Relaxed surfaces of SnTeGa2 (I-42d)

Miller indices refer to the conventional cell with roughly a = 6.2 Å, c = 12.3 Å. A slab's termination, or an adsorbate's site, needn't be the most stable one. Unless it was free, the lattice is the bulk crystal's, which may come from another functional.

A (110) slab (12 Ga, 6 Sn and 6 Te atoms), relaxed in r2SCAN+rVV10:
24
Lattice="7.5874 0 0 -2.5854 7.1334 0 0 0 25.3278" pbc="T T F"
Sn 2.758 3.533 6.654
Te 4.96 7.105 7.214
Ga 0.503 2.555 7.702
Ga 2.581 5.926 7.783
Ga 3.567 2.682 9.083
Te 6.199 3.601 9.342
Sn 3.67 0.083 9.488
Ga -1.375 6.332 9.496
Te 2.409 3.658 11.444
Sn 7.502 0.035 11.61
Ga -0.128 2.657 11.617
Ga 2.409 6.415 11.608
Ga 3.701 2.848 13.72
Sn 6.209 3.601 13.718
Ga -1.421 6.224 13.71
Te 3.702 0.091 13.883
Ga -0.082 2.765 15.832
Sn 2.377 3.65 15.84
Te 7.491 0.034 15.986
Ga 2.275 6.248 16.245
Ga 3.873 2.359 17.544
Ga -0.79 6.122 17.626
Te 6.253 3.538 18.114
Sn 1.466 7.1 18.674

A (110) slab (24 Ga, 12 Sn and 12 Te atoms), relaxed in r2SCAN+rVV10:
48
Lattice="8.7123 0 0 0 12.4246 0 0 0 27.3485" pbc="T T F"
Te 4.018 12.334 7.115
Sn 8.07 0.564 7.384
Ga 1.946 1.2 7.89
Ga 6.824 6.536 8.666
Ga 4.785 4.856 9.045
Te 6.902 2.724 9.183
Sn 2.327 3.53 9.229
Te 2.014 9.281 9.157
Ga 4.245 10.766 9.231
Ga 8.606 10.995 9.243
Ga 8.683 4.789 9.305
Sn 6.474 9.265 9.291
Ga 2.418 1.677 11.279
Sn 4.442 12.35 11.359
Ga 6.554 1.478 11.544
Te 4.32 6.333 11.525
Sn 8.691 6.314 11.53
Ga 2.037 7.953 11.489
Te 0.12 0.026 11.596
Ga 6.573 7.887 11.563
Ga 8.559 4.634 13.538
Sn 6.466 3.086 13.611
Te 2.2 3.222 13.562
Ga 4.253 10.994 13.6
Ga 4.459 4.782 13.748
Sn 2.246 9.299 13.738
Te 6.512 9.434 13.787
Ga 0.153 10.846 13.811
Sn 0.021 0.102 15.819
Te 4.392 0.121 15.824
Ga 2.139 1.675 15.785
Te 8.593 6.239 15.753
Ga 2.158 7.691 15.805
Ga 6.675 1.741 15.859
Sn 4.27 6.138 15.989
Ga 6.294 7.889 16.069
Ga 0.029 11.001 18.043
Sn 2.239 3.052 18.057
Ga 4.468 4.554 18.118
Ga 0.106 4.783 18.106
Sn 6.385 9.742 18.12
Te 6.698 3.068 18.191
Te 1.81 8.937 18.166
Ga 3.927 11.068 18.304
Ga 1.889 0.324 18.682
Ga 6.766 7.412 19.459
Sn 0.643 6.776 19.965
Te 4.695 6.122 20.234

A (102) slab (20 Ga, 10 Sn and 10 Te atoms), relaxed in r2SCAN+rVV10:
40
Lattice="6.1606 0 0 0 17.498 0 0 0 23.1867" pbc="T T F"
Sn 3.321 6.572 6.665
Sn 3.273 11.015 6.657
Te 3.097 2.145 7.208
Te 3.079 15.351 7.176
Ga 2.047 8.821 7.518
Ga 1.97 4.565 7.735
Ga 1.811 12.963 7.694
Ga 1.746 17.466 7.938
Ga 4.436 10.996 9.075
Ga 4.308 6.592 9.168
Te 6.062 8.755 9.276
Te 6.027 4.368 9.44
Sn 5.996 13.093 9.383
Ga 4.562 15.279 9.455
Sn 5.927 0 9.589
Ga 4.462 2.151 9.582
Sn 2.982 6.585 11.445
Ga 1.419 8.696 11.544
Te 2.949 10.969 11.5
Ga 1.419 0.089 11.643
Ga 1.55 4.393 11.593
Ga 1.265 13.142 11.593
Sn 2.982 2.201 11.741
Te 2.949 15.314 11.686
Ga 4.462 6.635 13.605
Sn 5.927 8.785 13.598
Te 6.027 4.418 13.747
Ga 4.562 11.004 13.732
Sn 5.996 13.19 13.804
Te 6.062 0.03 13.91
Ga 4.308 2.194 14.019
Ga 4.436 15.287 14.112
Ga 1.746 8.818 15.249
Ga 1.97 4.221 15.451
Ga 1.811 13.321 15.493
Ga 2.047 17.463 15.668
Te 3.097 6.641 15.979
Te 3.079 10.933 16.01
Sn 3.321 2.214 16.522
Sn 3.273 15.268 16.53

A (112) slab (12 Ga, 6 Sn and 6 Te atoms), relaxed in r2SCAN+rVV10 with the first 8 atoms held:
24
Lattice="7.5874 0 0 0 8.7123 0 0 0 22.3694" pbc="T T F"
Ga 2.567 4.277 10.707
Ga 6.361 6.613 10.707
Ga 2.477 0.079 10.836
Ga 6.271 2.099 10.836
Sn 0 0 11.663
Sn 3.794 2.178 11.663
Te 0 4.356 11.663
Te 3.794 6.534 11.663
Ga 5.183 0.21 6.582
Ga 1.389 1.968 6.582
Sn 2.632 4.056 8.04
Ga 5.213 4.511 7.953
Ga 1.419 6.379 7.953
Sn 6.426 6.834 8.04
Te 6.571 2.191 8.198
Te 2.777 8.7 8.198
Ga 7.428 0.16 14.32
Ga 3.634 2.018 14.32
Ga 0.007 4.359 14.389
Ga 3.801 6.532 14.389
Sn 4.99 4.204 14.756
Sn 1.196 6.687 14.756
Te 1.196 2.189 15.432
Te 4.99 8.702 15.432

A (111) slab (20 Ga, 10 Sn and 10 Te atoms), relaxed in r2SCAN+rVV10 with the first 16 atoms held:
40
Lattice="8.7123 0 0 -4.3562 13.1662 0 0 0 24.1175" pbc="T T F"
Ga 0.079 0.771 10.223
Ga 4.277 0.719 10.372
Sn 2.178 2.211 10.811
Te 6.534 2.211 10.811
Ga 2.099 10.285 11.251
Ga -2.099 10.233 11.399
Sn 0 11.725 11.839
Te 4.356 11.725 11.839
Ga 4.435 6.633 12.279
Ga -0.079 6.581 12.427
Sn -2.178 8.073 12.867
Te 2.178 8.073 12.867
Ga 2.099 2.982 13.306
Ga 6.613 2.93 13.455
Sn 0 4.421 13.894
Te 4.356 4.421 13.894
Sn -0.129 0.695 7.511
Ga -0.084 7.859 7.575
Te 4.411 0.153 7.757
Ga 2.435 11.954 7.958
Ga -2.423 12.235 7.989
Ga 6.781 4.158 8.634
Sn 1.916 9.503 8.706
Te -2.171 9.634 8.765
Ga 4.19 8.259 8.934
Sn 4.715 5.802 9.724
Ga 2.357 4.647 9.822
Te 0.028 5.96 9.8
Ga -0.273 12.349 14.408
Ga 4.323 12.577 14.44
Sn 6.299 0.565 14.49
Te 2.106 0.859 15.094
Ga -2.028 8.833 15.407
Sn 4.428 10.135 15.426
Ga 2.153 8.75 15.55
Ga 0.224 5.744 16.114
Ga 4.17 5.972 16.117
Te 0.013 10.346 16.157
Te -2.125 6.717 17.046
Sn 2.121 6.916 17.547

A (116) slab (24 Ga, 12 Sn and 12 Te atoms), relaxed in r2SCAN+rVV10 with the first 16 atoms held:
48
Lattice="8.7123 0 0 0 14.4699 0 0 0 24.1324" pbc="T T F"
Te 0 2.667 10.88
Sn 4.356 2.667 10.88
Te 2.178 9.902 10.88
Sn 6.534 9.902 10.88
Ga 0.079 5.372 11.314
Ga 2.099 12.607 11.314
Ga 4.277 5.23 11.382
Ga 6.613 12.465 11.382
Sn 2.178 5.968 12.751
Te 6.534 5.968 12.751
Sn 0 13.203 12.751
Te 4.356 13.203 12.751
Ga 4.435 1.438 13.184
Ga 6.456 8.673 13.184
Ga 8.634 1.296 13.252
Ga 2.257 8.531 13.252
Sn 5.83 3.131 6.748
Sn 5.06 10.366 6.748
Te 2.824 3.295 7.08
Te 8.067 10.529 7.08
Ga 6.496 5.397 7.918
Ga 4.395 12.632 7.918
Ga 2.209 5.556 8.174
Ga 8.682 12.791 8.174
Sn 8.627 6.592 8.93
Sn 2.264 13.827 8.93
Te 4.418 6.741 9.049
Te 6.473 13.976 9.049
Ga 6.419 2.368 9.33
Ga 4.471 9.603 9.33
Ga 2.297 1.965 9.478
Ga 8.594 9.2 9.478
Te 2.197 2.029 14.58
Sn 6.58 2.142 14.612
Te 8.693 9.264 14.58
Sn 4.31 9.377 14.612
Ga 2.055 4.882 15.155
Ga 0.123 12.117 15.155
Ga 6.701 4.671 15.283
Ga 4.189 11.906 15.283
Ga 5.501 0.43 16.226
Ga 5.39 7.665 16.226
Ga 3.015 0.009 16.346
Ga 7.875 7.244 16.346
Te 4.388 5.24 16.53
Te 6.502 12.475 16.53
Sn 0.119 4.917 17.001
Sn 2.059 12.152 17.001

A (211) slab (16 Ga, 8 Sn and 8 Te atoms), relaxed in r2SCAN+rVV10 with the first 13 atoms held:
32
Lattice="7.5874 0 0 0.0844 11.5528 0 0 0 24.6056" pbc="T T F"
Ga 0.108 7.343 10.215
Te 1.293 2.482 10.502
Ga 6.313 3.338 10.936
Te 0.084 9.91 11.175
Ga 5.105 10.825 11.462
Sn 6.379 5.786 11.847
Ga 3.902 6.581 12.086
Sn 5.086 1.661 12.519
Ga 2.609 2.397 12.904
Te 3.878 9.089 13.192
Ga 1.311 9.945 13.625
Te 2.585 4.964 13.864
Ga 7.606 5.879 14.152
Sn 7.576 10.882 6.891
Te 6.688 8.115 7.753
Ga 5.467 0.611 8.022
Te 5.317 3.265 8.344
Ga 4.244 8.418 8.606
Sn 3.681 10.844 9.225
Ga 1.152 11.508 9.261
Ga 3.048 4.14 9.364
Sn 2.642 6.692 9.752
Sn 1.324 0.862 14.63
Ga 6.426 1.665 14.786
Sn 7.491 8.332 15.194
Ga 4.914 8.916 15.803
Te 6.591 4.098 15.922
Ga 3.251 1.964 16.154
Ga 3.93 4.55 16.311
Te 5.128 0.089 16.634
Ga 1.845 7.741 16.817
Sn 4.14 6.966 17.733
